Relaxed structures: Pmmm KAuO2(011) on P3221 SiO2(10-10)

4 cells of KAuO2(011) on 3 of SiO2(10-10), with [11-1] along [1-21-3]; the film is strained by −1.6% and −2.6% in the plane and +2.1% along its normal. The learned potential PET-MAD placed the film on the substrate, for up to three pairs of terminations. DFT then relaxed up to 6 Å on each side of the interface, with the rest of the substrate held and the rest of the film rigid, and the same atoms of each slab alone.

The interface (32 Au, 32 K, 154 O and 45 Si atoms), relaxed in r2SCAN+rVV10:
263
Lattice="4.874 5.3827 0 -9.748 5.3827 0 0 0 60.48" pbc="T T F"
O -3.89 3.945 7.796
O 0.984 3.945 7.796
O -3.89 9.328 7.796
O -6.995 6.143 8.034
O -2.121 6.143 8.034
O 2.753 6.143 8.034
Si -8.28 5.165 8.585
Si -3.406 5.165 8.585
Si 1.468 5.165 8.585
Si -1.035 1.584 8.803
Si -5.91 6.967 8.803
Si -1.035 6.967 8.803
O 0.406 1.032 8.892
O -4.468 6.415 8.892
O 0.406 6.415 8.892
O -1.316 2.802 9.747
O -6.19 8.185 9.747
O -1.316 8.185 9.747
O -7.778 4.863 10.149
O -2.904 4.863 10.149
O 1.97 4.863 10.149
Si -2.238 3.586 10.845
Si 2.636 3.586 10.845
Si -2.238 8.969 10.845
O -3.248 2.47 11.42
O 1.626 2.47 11.42
O -3.248 7.852 11.42
O -6.176 4.16 12.031
O -1.302 4.16 12.031
O 3.572 4.16 12.031
O -0.342 1.18 12.554
O -5.216 6.563 12.554
O -0.342 6.563 12.554
Si 1.129 1.802 12.799
Si -3.745 7.185 12.799
Si 1.129 7.185 12.799
Si -6.179 5.383 13.1
Si -1.305 5.383 13.1
Si 3.569 5.383 13.1
O -7.656 5.987 13.326
O -2.782 5.987 13.326
O 2.092 5.987 13.326
O -3.767 2.984 13.894
O 1.107 2.984 13.894
O -3.767 8.367 13.894
O -5.636 4.779 14.492
O -0.762 4.779 14.492
O 4.112 4.779 14.492
Si -4.701 3.589 15.06
Si 0.173 3.589 15.06
Si -4.701 8.971 15.06
O -0.762 2.398 15.629
O -5.636 7.781 15.629
O -0.762 7.781 15.629
O -3.767 4.193 16.227
O 1.107 4.193 16.227
O -3.767 9.575 16.227
O -7.656 6.573 16.795
O -2.782 6.573 16.795
O 2.092 6.573 16.795
Si -1.305 1.794 17.021
Si -6.179 7.177 17.021
Si -1.305 7.177 17.021
Si -8.616 5.383 17.321
Si -3.742 5.383 17.321
Si 1.132 5.383 17.321
O -0.345 0.604 17.547
O -5.219 5.987 17.547
O -0.345 5.987 17.547
O -1.33 2.984 18.115
O -6.204 8.367 18.115
O -1.33 8.367 18.115
O -8.073 4.779 18.713
O -3.199 4.779 18.713
O 1.675 4.779 18.713
Si -2.264 3.589 19.281
Si 2.61 3.589 19.281
Si -2.264 8.971 19.281
O -3.199 2.398 19.85
O 1.675 2.398 19.85
O -3.199 7.781 19.85
O -6.204 4.193 20.448
O -1.33 4.193 20.448
O 3.544 4.193 20.448
O -0.345 1.19 21.016
O -5.219 6.573 21.016
O -0.345 6.573 21.016
Si 1.132 1.794 21.242
Si -3.742 7.177 21.242
Si 1.132 7.177 21.242
Si -6.179 5.383 21.542
Si -1.305 5.383 21.542
Si 3.569 5.383 21.542
O -7.656 5.987 21.768
O -2.782 5.987 21.768
O 2.092 5.987 21.768
O -3.767 2.984 22.336
O 1.107 2.984 22.336
O -3.767 8.367 22.336
O -5.602 4.752 22.923
O 4.132 4.792 22.937
O -0.71 4.861 22.93
Si 0.188 3.646 23.481
Si -4.731 8.936 23.479
Si -4.673 3.581 23.56
O -0.8 2.495 23.981
O -5.687 7.755 23.978
O -0.758 7.986 24.44
O -7.517 6.211 24.63
O -3.641 4.14 24.658
O 1.051 4.216 24.709
O -3.856 9.385 24.744
O 2.121 6.614 24.936
O -2.571 6.366 25.118
Si -1.31 1.833 25.344
Si -6.232 6.953 25.25
Si -8.551 5.397 25.532
Si 1.295 5.464 25.7
Si -1.319 7.166 25.726
O -0.219 0.714 25.779
Si -3.606 5.316 25.751
O -5.084 5.992 25.9
O -0.129 6.122 26.219
O -6.903 7.815 26.435
O -1.443 2.873 26.557
O 2.322 4.932 26.85
O -7.793 5.08 26.952
O -2.05 8.023 26.956
O -3.073 4.803 27.193
O -4.819 8.841 27.257
Si 3.257 3.667 27.412
Si -3.232 8.986 27.572
Si -2.461 3.359 27.743
O -3.591 2.425 28.259
O 2.881 3.522 28.91
O -1.291 3.634 28.99
K 0.753 5.5 29.027
K -6.534 6.31 28.994
O -3.067 9.077 29.226
O 0.539 1.131 29.489
O -1.775 6.438 29.692
Au -1.129 1.953 30.245
Au -4.589 10.108 30.338
Au -2.293 4.674 30.43
Au -3.352 7.387 30.44
K -5.159 3.065 30.538
K 1.94 3.108 31.039
O -2.651 2.853 31.201
O -4.924 8.33 31.214
O 3.822 5.723 31.382
O -3.504 5.77 31.549
O -6.318 4.452 32.841
O -0.181 7.168 32.941
O 1.041 4.468 33.01
O -7.434 7.2 33.147
K -4.898 6.704 33.619
K 2.425 6.722 33.558
Au -1.837 8.04 33.641
K -3.671 4.019 33.702
Au -7.898 5.35 33.702
Au -0.606 5.364 33.694
K -6.036 9.439 33.72
Au 0.637 2.675 33.812
O -3.495 8.904 34.35
O -1.053 3.551 34.43
O -2.239 6.246 34.435
O 0.239 0.85 34.522
O -3.467 2.482 35.986
O -4.686 5.173 35.986
O 2.625 5.173 35.986
O -5.904 7.865 35.986
K -0.836 2.016 36.738
Au -5.102 3.361 36.738
Au 2.209 3.361 36.738
K -2.054 4.707 36.738
Au -6.32 6.052 36.738
Au 0.991 6.052 36.738
K -3.273 7.398 36.738
K -4.491 10.09 36.738
O -6.735 4.24 37.491
O 0.576 4.24 37.491
O -7.953 6.931 37.491
O -0.642 6.931 37.491
O -0.612 0.514 39.06
O -1.83 3.205 39.06
O -3.049 5.896 39.06
O -4.267 8.588 39.06
Au -2.246 1.392 39.812
K 0.801 2.739 39.812
Au -3.464 4.084 39.812
K -7.728 5.43 39.812
K -0.417 5.43 39.812
Au -4.683 6.775 39.812
K -1.636 8.122 39.812
Au -5.901 9.467 39.812
O -3.879 2.272 40.565
O -5.098 4.963 40.565
O 2.213 4.963 40.565
O -6.316 7.654 40.565
O 1.025 1.237 42.134
O -0.193 3.928 42.134
O -1.412 6.62 42.134
O -2.63 9.311 42.134
Au -0.609 2.116 42.885
K -4.873 3.462 42.886
K 2.438 3.462 42.886
Au -1.827 4.807 42.885
K -6.091 6.153 42.886
K 1.22 6.153 42.886
Au -3.046 7.498 42.885
Au -4.264 10.19 42.885
O -2.242 2.995 43.639
O -3.46 5.686 43.639
O 3.85 5.686 43.639
O -4.679 8.378 43.639
O -5.867 4.651 45.208
O 1.444 4.651 45.208
O -7.085 7.343 45.208
O 0.226 7.343 45.208
K -2.017 1.494 45.96
Au 1.028 2.839 45.959
K -3.236 4.185 45.96
Au -7.501 5.53 45.959
Au -0.19 5.53 45.959
K -4.454 6.877 45.96
Au -1.409 8.222 45.959
K -5.673 9.568 45.96
O 0.614 1.027 46.713
O -0.605 3.718 46.713
O -1.823 6.409 46.713
O -3.042 9.101 46.713
O -3.029 2.664 48.268
O -4.248 5.356 48.268
O 3.063 5.356 48.268
O -5.466 8.047 48.268
K -0.421 2.185 49.038
Au -4.688 3.536 48.97
Au 2.623 3.536 48.97
K -1.64 4.877 49.038
Au -5.907 6.227 48.97
Au 1.404 6.227 48.97
K -2.858 7.568 49.038
K -4.077 10.26 49.038
O -6.335 4.412 49.695
O 0.976 4.412 49.695
O -7.553 7.104 49.695
O -0.242 7.104 49.695
O -0.084 0.729 51.509
O -1.303 3.421 51.509
O -2.521 6.112 51.509
O -3.74 8.803 51.509
K 1.303 2.938 52.006
K -7.226 5.629 52.006
K 0.085 5.629 52.006
K -1.134 8.321 52.006
Au -1.809 1.571 52.104
Au -3.028 4.263 52.104
Au -4.246 6.954 52.104
Au -5.465 9.645 52.104
O -3.52 2.419 52.674
O -4.739 5.11 52.674
O 2.572 5.11 52.674
O -5.957 7.802 52.674

The strained slab of Pmmm KAuO2(011) alone (32 Au, 32 K and 64 O atoms), relaxed in r2SCAN+rVV10:
128
Lattice="4.874 5.3827 0 -9.748 5.3827 0 0 0 35.84" pbc="T T F"
O -1.366 1.662 6.615
O -2.585 4.353 6.615
O -3.803 7.044 6.614
O -5.021 9.736 6.614
Au 0.333 0.808 7.199
K -3.869 2.175 7.242
Au -0.886 3.499 7.199
K -5.087 4.866 7.237
K 2.224 4.867 7.241
Au -2.104 6.19 7.199
K -6.306 7.558 7.242
Au -3.322 8.882 7.198
O 0.839 2.656 7.797
O -7.691 5.348 7.796
O -0.38 5.348 7.797
O -1.598 8.039 7.796
O -4.16 3.663 9.554
O 3.151 3.663 9.554
O -5.378 6.355 9.553
O 1.932 6.355 9.555
K -6.78 4.129 10.223
K 0.53 4.128 10.223
K -7.999 6.819 10.224
K -0.689 6.82 10.225
Au -2.513 2.786 10.279
Au -3.732 5.478 10.278
Au 3.58 5.478 10.279
Au -4.95 8.169 10.278
O -0.864 1.91 11
O -2.083 4.602 11
O -3.301 7.293 10.999
O -4.519 9.984 11
O 1.56 2.968 12.559
O -6.97 5.659 12.559
O 0.341 5.659 12.559
O -0.877 8.35 12.559
K 0.147 0.742 13.311
K -1.072 3.434 13.311
Au -5.336 4.78 13.31
Au 1.975 4.78 13.31
K -2.29 6.125 13.311
Au -6.554 7.472 13.31
Au 0.757 7.471 13.31
K -3.509 8.816 13.311
O -3.702 3.901 14.064
O -4.921 6.592 14.064
O 2.39 6.592 14.064
O -6.139 9.284 14.064
O -0.077 2.244 15.632
O -8.607 4.936 15.632
O -1.296 4.936 15.632
O -2.514 7.627 15.632
K -2.709 2.71 16.384
Au -6.973 4.057 16.384
Au 0.338 4.057 16.384
K -3.927 5.402 16.384
K 3.384 5.402 16.384
Au -8.191 6.748 16.384
Au -0.88 6.748 16.384
K -5.146 8.093 16.384
O -5.34 3.178 17.137
O 1.971 3.178 17.137
O -6.558 5.869 17.137
O 0.753 5.869 17.137
O -1.715 1.521 18.706
O -2.933 4.212 18.706
O -4.152 6.904 18.706
O -5.37 9.595 18.706
Au -0.08 0.642 19.458
Au -1.299 3.334 19.458
K -5.564 4.679 19.458
K 1.747 4.679 19.458
Au -2.517 6.025 19.458
K -6.783 7.37 19.458
K 0.528 7.37 19.458
Au -3.736 8.716 19.458
O 0.334 2.454 20.211
O -8.195 5.146 20.211
O -0.884 5.146 20.211
O -2.103 7.837 20.211
O -4.57 3.489 21.78
O 2.741 3.489 21.78
O -5.789 6.181 21.78
O 1.522 6.181 21.78
Au -2.936 2.611 22.531
K 0.109 3.955 22.532
Au -4.155 5.302 22.531
Au 3.156 5.302 22.531
K -8.42 6.647 22.532
K -1.109 6.647 22.532
Au -5.373 7.993 22.531
K -2.328 9.338 22.532
O -1.303 1.731 23.285
O -2.521 4.423 23.285
O -3.74 7.114 23.285
O -4.958 9.805 23.285
O 1.122 2.785 24.84
O -7.408 5.477 24.84
O -0.097 5.477 24.84
O -1.315 8.168 24.84
Au -5.749 4.605 25.542
Au 1.562 4.605 25.542
Au -6.968 7.296 25.542
Au 0.344 7.296 25.542
K -0.268 0.573 25.611
K -1.487 3.264 25.611
K -2.705 5.955 25.611
K -3.924 8.647 25.611
O -4.103 3.728 26.267
O 3.208 3.728 26.267
O -5.321 6.42 26.267
O 1.99 6.42 26.267
O -0.605 2.029 28.082
O -1.823 4.72 28.082
O -3.042 7.411 28.082
O -4.26 10.103 28.082
K -3.211 2.511 28.579
K -4.429 5.203 28.579
K 2.882 5.203 28.579
K -5.648 7.894 28.579
Au -0.098 3.878 28.676
Au -8.628 6.57 28.676
Au -1.317 6.57 28.676
Au -2.535 9.261 28.676
O 1.613 3.03 29.246
O -6.917 5.722 29.246
O 0.394 5.722 29.246
O -0.824 8.413 29.246

The interface (32 Au, 32 K, 154 O and 45 Si atoms), relaxed in r2SCAN+rVV10:
263
Lattice="4.874 5.3827 0 -9.748 5.3827 0 0 0 60.48" pbc="T T F"
O -5.275 4.505 7.454
O -0.401 4.505 7.454
O -5.275 9.888 7.454
Si -4.905 3.753 8.705
Si -0.031 3.753 8.705
Si -4.905 9.136 8.705
O -0.739 2.419 9.247
O -5.613 7.802 9.247
O -0.739 7.802 9.247
O -3.799 4.196 9.801
O 1.075 4.196 9.801
O -3.799 9.578 9.801
O -7.62 6.56 10.391
O -2.746 6.56 10.391
O 2.128 6.56 10.391
Si -1.279 1.794 10.637
Si -6.153 7.177 10.637
Si -1.279 7.177 10.637
Si -8.588 5.38 10.913
Si -3.714 5.38 10.913
Si 1.16 5.38 10.913
O -0.319 0.599 11.143
O -5.193 5.982 11.143
O -0.319 5.982 11.143
O -1.312 2.972 11.739
O -6.186 8.355 11.739
O -1.312 8.355 11.739
O -8.052 4.76 12.296
O -3.178 4.76 12.296
O 1.696 4.76 12.296
Si -2.255 3.579 12.9
Si 2.619 3.579 12.9
Si -2.255 8.961 12.9
O -3.198 2.396 13.464
O 1.676 2.396 13.464
O -3.198 7.778 13.464
O -6.204 4.193 14.064
O -1.33 4.193 14.064
O 3.544 4.193 14.064
O -0.345 1.19 14.633
O -5.219 6.573 14.633
O -0.345 6.573 14.633
Si 1.132 1.794 14.859
Si -3.742 7.177 14.859
Si 1.132 7.177 14.859
Si -6.179 5.383 15.159
Si -1.305 5.383 15.159
Si 3.569 5.383 15.159
O -7.656 5.987 15.385
O -2.782 5.987 15.385
O 2.092 5.987 15.385
O -3.767 2.984 15.953
O 1.107 2.984 15.953
O -3.767 8.367 15.953
O -5.636 4.779 16.551
O -0.762 4.779 16.551
O 4.112 4.779 16.551
Si -4.701 3.589 17.119
Si 0.173 3.589 17.119
Si -4.701 8.971 17.119
O -0.762 2.398 17.688
O -5.636 7.781 17.688
O -0.762 7.781 17.688
O -3.767 4.193 18.285
O 1.107 4.193 18.285
O -3.767 9.575 18.285
O -7.656 6.573 18.854
O -2.782 6.573 18.854
O 2.092 6.573 18.854
Si -1.305 1.794 19.08
Si -6.179 7.177 19.08
Si -1.305 7.177 19.08
Si -8.616 5.383 19.38
Si -3.742 5.383 19.38
Si 1.132 5.383 19.38
O -0.345 0.604 19.606
O -5.219 5.987 19.606
O -0.345 5.987 19.606
O -1.33 2.984 20.174
O -6.204 8.367 20.174
O -1.33 8.367 20.174
O -8.073 4.779 20.772
O -3.199 4.779 20.772
O 1.675 4.779 20.772
Si -2.264 3.589 21.34
Si 2.61 3.589 21.34
Si -2.264 8.971 21.34
O -3.199 2.398 21.909
O 1.675 2.398 21.909
O -3.199 7.781 21.909
O -6.204 4.193 22.506
O -1.33 4.193 22.506
O 3.544 4.193 22.506
O -0.345 1.19 23.075
O -5.219 6.573 23.075
O -0.345 6.573 23.075
Si 1.132 1.794 23.301
Si -3.742 7.177 23.301
Si 1.132 7.177 23.301
Si -6.171 5.37 23.628
Si -1.329 5.39 23.57
Si 3.582 5.358 23.624
O -2.801 5.972 23.796
O 2.102 5.996 23.831
O -7.648 5.993 23.851
O 1.188 3.119 24.27
O -3.662 3.007 24.37
O -3.86 8.273 24.484
O -5.641 4.629 24.994
O 4.076 4.695 25.006
O -0.834 4.79 24.959
Si 0.365 3.837 25.46
Si -4.477 3.68 25.583
Si -4.929 8.757 25.627
O -5.963 7.579 26.047
O -0.258 2.604 26.235
O 1.223 4.93 26.346
O -0.14 7.596 26.339
O -3.544 4.398 26.644
O -4.104 9.177 26.944
Si 0.993 6.395 26.973
O -2.518 1.755 27.217
O -7.453 5.797 27.44
O -2.412 6.611 27.383
Si -0.96 2.097 27.598
Si -6.292 6.952 27.573
O -0.31 0.646 27.834
Si -8.781 5.056 27.927
Si -3.486 5.481 27.889
Si -1.126 7.405 27.905
O -4.962 6.094 27.981
O 0.075 6.306 28.309
O -0.807 3.345 28.588
O -6.714 8.033 28.618
O -6.013 3.322 28.726
O -2.981 4.729 29.239
K 1.873 4.613 29.401
O -4.091 9.915 29.506
O -3.686 7.065 30.171
O -1.34 1.179 30.261
Au -0.752 3.049 30.58
Au -2.107 5.98 30.607
K -5.113 4.827 30.754
Au -2.993 8.788 30.803
Au 0.425 0.569 30.954
K 1.001 7.3 30.989
O -0.415 4.966 31.078
K -6.19 7.693 31.054
O -7.532 5.267 31.589
O -1.725 7.584 31.801
O 0.09 2.108 32.181
O -4.077 3.709 33.09
O 3.171 3.668 33.241
O -5.358 6.368 33.256
O 1.861 6.342 33.35
K 0.517 4.105 33.835
Au -3.699 5.493 33.938
Au -2.531 2.785 33.996
K -6.743 4.116 33.971
Au 3.523 5.468 34.047
Au -4.951 8.173 34.018
K -7.979 6.799 34.086
K -0.662 6.818 34.096
O -2.046 4.616 34.645
O -4.542 9.992 34.739
O -3.325 7.275 34.774
O -0.995 1.869 34.883
O 1.566 2.964 36.316
O -6.964 5.655 36.316
O 0.347 5.655 36.316
O -0.871 8.346 36.316
K 0.153 0.738 37.068
K -1.066 3.43 37.068
Au -5.33 4.776 37.067
Au 1.981 4.776 37.067
K -2.284 6.121 37.068
Au -6.548 7.468 37.067
Au 0.763 7.468 37.067
K -3.503 8.812 37.068
O -3.696 3.897 37.821
O -4.915 6.588 37.821
O 2.396 6.588 37.821
O -6.133 9.28 37.821
O -0.071 2.24 39.389
O -8.601 4.932 39.389
O -1.29 4.932 39.389
O -2.509 7.623 39.389
K -2.703 2.707 40.142
Au -6.967 4.053 40.141
Au 0.344 4.053 40.141
K -3.921 5.398 40.142
K 3.39 5.398 40.142
Au -8.185 6.744 40.141
Au -0.874 6.744 40.141
K -5.14 8.089 40.142
O -5.334 3.174 40.894
O 1.977 3.174 40.894
O -6.552 5.865 40.894
O 0.759 5.865 40.894
O -1.709 1.517 42.463
O -2.927 4.209 42.463
O -4.146 6.9 42.463
O -5.364 9.591 42.463
Au -0.074 0.638 43.215
Au -1.293 3.33 43.215
K -5.559 4.675 43.215
K 1.753 4.675 43.215
Au -2.511 6.021 43.215
K -6.777 7.366 43.215
K 0.534 7.366 43.215
Au -3.73 8.713 43.215
O 0.34 2.451 43.968
O -8.189 5.142 43.968
O -0.878 5.142 43.968
O -2.097 7.833 43.968
O -4.564 3.485 45.537
O 2.747 3.485 45.537
O -5.783 6.177 45.537
O 1.528 6.177 45.537
Au -2.93 2.607 46.289
K 0.115 3.951 46.289
Au -4.149 5.298 46.289
Au 3.162 5.298 46.289
K -8.414 6.643 46.289
K -1.103 6.643 46.289
Au -5.367 7.989 46.289
K -2.322 9.334 46.289
O -1.297 1.727 47.042
O -2.515 4.419 47.042
O -3.734 7.11 47.042
O -4.952 9.802 47.042
O 1.128 2.781 48.598
O -7.402 5.473 48.598
O -0.091 5.473 48.598
O -1.309 8.164 48.598
Au -5.743 4.601 49.299
Au 1.568 4.601 49.299
Au -6.962 7.293 49.299
Au 0.35 7.293 49.299
K -0.262 0.569 49.368
K -1.481 3.26 49.368
K -2.699 5.951 49.368
K -3.918 8.643 49.368
O -4.097 3.725 50.024
O 3.214 3.725 50.024
O -5.315 6.416 50.024
O 1.996 6.416 50.024
O -0.599 2.025 51.839
O -1.817 4.716 51.839
O -3.036 7.408 51.839
O -4.254 10.099 51.839
K -3.205 2.507 52.336
K -4.423 5.199 52.336
K 2.888 5.199 52.336
K -5.642 7.89 52.336
Au -0.092 3.874 52.433
Au -8.622 6.566 52.433
Au -1.311 6.566 52.433
Au -2.529 9.257 52.433
O 1.619 3.026 53.003
O -6.911 5.718 53.003
O 0.4 5.718 53.003
O -0.818 8.409 53.003
